Relaxed point defects in Er3RhNiSi4 (P-6)

Each is one defect in a periodic cell, named by the atoms that it adds and removes. Nearby atoms may have rearranged, and its site needn't be the most stable one. Unless it was free, the lattice is the bulk crystal's, which may come from another functional.

One Er vacancy (Er17Ni6Rh6Si24), relaxed in r2SCAN+rVV10:
53
Lattice="6.9418 0 -7.7963 -3.4709 6.0117 -7.7963 3.4709 6.0117 7.7963" pbc="T T T"
Si 3.483 6.003 -13.629
Er 4.69 4.009 -11.702
Er 4.635 8.032 -11.706
Er 1.121 5.961 -11.633
Si 5.701 1.992 -9.766
Si 5.818 6.083 -9.777
Si 5.829 9.946 -9.775
Si 2.359 3.928 -9.746
Si 3.449 5.998 -9.667
Si -1.1 6.069 -9.662
Si 2.231 7.986 -9.721
Er 4.67 3.975 -7.787
Er 4.647 8.042 -7.798
Rh 0.01 4 -6.029
Rh 6.936 4.002 -5.856
Si 3.45 6.001 -5.917
Si -1.1 6.065 -5.928
Ni -0.008 8.016 -5.942
Si 2.231 7.993 -5.852
Rh 3.468 10.003 -5.907
Ni 3.472 2.001 -5.814
Si 5.697 1.982 -5.812
Si 2.36 3.926 -5.824
Si 5.811 6.085 -5.834
Ni 6.953 8.014 -5.826
Si 5.826 9.949 -5.822
Er 1.15 2.05 -3.889
Er 4.661 3.982 -3.878
Er 1.135 5.97 -3.944
Er 8.081 5.982 -3.908
Er 4.601 8.064 -3.889
Er 1.218 9.998 -3.9
Si 3.472 6.016 -1.951
Si 5.835 6.077 -1.959
Ni 0.015 8.015 -1.976
Si 2.244 8.025 -1.957
Ni 6.941 8.015 -1.968
Ni 3.463 2.002 -1.855
Si 2.357 3.948 -1.944
Rh 0.001 4.005 -1.905
Rh 6.938 3.983 -1.921
Rh 3.476 10.016 -1.762
Er 1.12 2.049 0.007
Er 4.662 4.032 0.003
Er 1.115 5.996 -0.005
Er 8.086 6 0.005
Er 4.655 8.007 0.005
Er 1.138 9.993 0.001
Si 2.357 3.948 1.939
Si 2.246 8.028 1.942
Si 3.475 6.017 1.954
Si 5.84 6.078 1.995
Si 3.488 6.006 5.836
